Relaxed structures from a DFT study of anatase TiO2 with 1 Zn for Ti and 1 O vacancy in 16 formula units; lowest arrangement found, stress-free

They can include metastable forms, forms that only their symmetry keeps from distorting, and reference structures, such as a clean host or a free molecule. Many lattices were held, and may come from another functional. Learned potentials proposed many of the starting structures, and made any amorphous part.

A crystal, started in the anatase structure (Ti15ZnO31), relaxed in PBEsol with the lattice free:
{"group": "Pm", "cell": {"a": 7.609, "b": 7.485, "c": 9.737, "beta": 90.4}, "sites": [["O", "1a", 0.0129, 0, 0.0353], ["O", "1a", 0.0912, 0, 0.3966], ["O", "1a", 0.2566, 0, 0.7157], ["O", "1a", 0.4699, 0, 0.4233], ["O", "1a", 0.5113, 0, 0.0372], ["O", "1a", 0.7446, 0, 0.7245], ["O", "1a", 0.7575, 0, 0.2869], ["O", "1b", 0.0056, 0.5, 0.4535], ["O", "1b", 0.0065, 0.5, 0.0416], ["O", "1b", 0.2481, 0.5, 0.7097], ["O", "1b", 0.2528, 0.5, 0.2957], ["O", "1b", 0.504, 0.5, 0.4541], ["O", "1b", 0.5121, 0.5, 0.0466], ["O", "1b", 0.7528, 0.5, 0.2916], ["O", "1b", 0.7558, 0.5, 0.7048], ["O", "2c", 0.0046, 0.251, 0.7937], ["O", "2c", 0.0089, 0.2508, 0.2003], ["O", "2c", 0.2569, 0.2544, 0.9565], ["O", "2c", 0.2601, 0.2532, 0.5515], ["O", "2c", 0.4881, 0.2468, 0.2043], ["O", "2c", 0.5047, 0.2591, 0.7954], ["O", "2c", 0.7563, 0.252, 0.9585], ["O", "2c", 0.7567, 0.2502, 0.5465], ["Ti", "1a", 0.2673, 0, 0.5179], ["Ti", "1a", 0.531, 0, 0.2354], ["Ti", "1a", 0.9828, 0, 0.232], ["Ti", "1b", 0.0017, 0.5, 0.2512], ["Ti", "1b", 0.2543, 0.5, 0.4994], ["Ti", "1b", 0.5008, 0.5, 0.2531], ["Ti", "1b", 0.7554, 0.5, 0.5015], ["Ti", "2c", 0.0044, 0.2545, 0.9934], ["Ti", "2c", 0.2547, 0.2549, 0.7564], ["Ti", "2c", 0.5086, 0.2546, 0.994], ["Ti", "2c", 0.7554, 0.2474, 0.7473], ["Zn", "1a", 0.7206, 0, 0.5047]]}

A crystal, started in the anatase structure (Ti15ZnO31), relaxed in r2SCAN+rVV10 with the lattice free:
{"group": "Pm", "cell": {"a": 7.602, "b": 7.502, "c": 9.71, "beta": 90.29}, "sites": [["O", "1a", 0.0125, 0, 0.0357], ["O", "1a", 0.0805, 0, 0.4041], ["O", "1a", 0.2579, 0, 0.7162], ["O", "1a", 0.4679, 0, 0.4227], ["O", "1a", 0.5082, 0, 0.0362], ["O", "1a", 0.7446, 0, 0.7239], ["O", "1a", 0.7567, 0, 0.2847], ["O", "1b", 0.0041, 0.5, 0.0418], ["O", "1b", 0.0061, 0.5, 0.4539], ["O", "1b", 0.248, 0.5, 0.7101], ["O", "1b", 0.2538, 0.5, 0.2953], ["O", "1b", 0.5048, 0.5, 0.4545], ["O", "1b", 0.5121, 0.5, 0.0458], ["O", "1b", 0.7538, 0.5, 0.2905], ["O", "1b", 0.7572, 0.5, 0.7051], ["O", "2c", 0.0047, 0.2501, 0.7934], ["O", "2c", 0.0129, 0.2499, 0.2015], ["O", "2c", 0.2565, 0.2558, 0.9566], ["O", "2c", 0.2602, 0.2532, 0.5509], ["O", "2c", 0.4884, 0.2469, 0.2044], ["O", "2c", 0.5051, 0.2596, 0.7946], ["O", "2c", 0.7562, 0.2509, 0.9592], ["O", "2c", 0.7568, 0.2501, 0.5454], ["Ti", "1a", 0.2649, 0, 0.5185], ["Ti", "1a", 0.5295, 0, 0.235], ["Ti", "1a", 0.9836, 0, 0.234], ["Ti", "1b", 0.0032, 0.5, 0.2509], ["Ti", "1b", 0.2548, 0.5, 0.4995], ["Ti", "1b", 0.5021, 0.5, 0.2525], ["Ti", "1b", 0.7559, 0.5, 0.5019], ["Ti", "2c", 0.0041, 0.254, 0.994], ["Ti", "2c", 0.255, 0.2553, 0.756], ["Ti", "2c", 0.5085, 0.2547, 0.9939], ["Ti", "2c", 0.7558, 0.2467, 0.746], ["Zn", "1a", 0.7237, 0, 0.5028]]}

A crystal, started in the anatase structure (Ti15ZnO31), relaxed in LDA with the lattice free:
{"group": "Pm", "cell": {"a": 7.541, "b": 7.429, "c": 9.647, "beta": 90.44}, "sites": [["O", "1a", 0.0135, 0, 0.035], ["O", "1a", 0.087, 0, 0.4003], ["O", "1a", 0.2565, 0, 0.7168], ["O", "1a", 0.4707, 0, 0.4239], ["O", "1a", 0.5106, 0, 0.0365], ["O", "1a", 0.7427, 0, 0.7239], ["O", "1a", 0.7573, 0, 0.2863], ["O", "1b", 0.0048, 0.5, 0.0418], ["O", "1b", 0.0062, 0.5, 0.4539], ["O", "1b", 0.2462, 0.5, 0.7095], ["O", "1b", 0.253, 0.5, 0.2951], ["O", "1b", 0.5044, 0.5, 0.4545], ["O", "1b", 0.5139, 0.5, 0.0466], ["O", "1b", 0.7531, 0.5, 0.2911], ["O", "1b", 0.7558, 0.5, 0.7045], ["O", "2c", 0.0043, 0.2505, 0.7932], ["O", "2c", 0.011, 0.2504, 0.2008], ["O", "2c", 0.2568, 0.2554, 0.957], ["O", "2c", 0.2616, 0.2531, 0.5513], ["O", "2c", 0.4867, 0.2469, 0.2043], ["O", "2c", 0.5045, 0.2603, 0.7949], ["O", "2c", 0.7562, 0.2509, 0.9585], ["O", "2c", 0.7572, 0.2495, 0.5453], ["Ti", "1a", 0.2673, 0, 0.519], ["Ti", "1a", 0.5298, 0, 0.2356], ["Ti", "1a", 0.9835, 0, 0.2329], ["Ti", "1b", 0.0026, 0.5, 0.2509], ["Ti", "1b", 0.2547, 0.5, 0.4996], ["Ti", "1b", 0.5011, 0.5, 0.2527], ["Ti", "1b", 0.7559, 0.5, 0.5011], ["Ti", "2c", 0.0045, 0.254, 0.9936], ["Ti", "2c", 0.2544, 0.2551, 0.7563], ["Ti", "2c", 0.5085, 0.2545, 0.9942], ["Ti", "2c", 0.7549, 0.2473, 0.7469], ["Zn", "1a", 0.7224, 0, 0.5034]]}
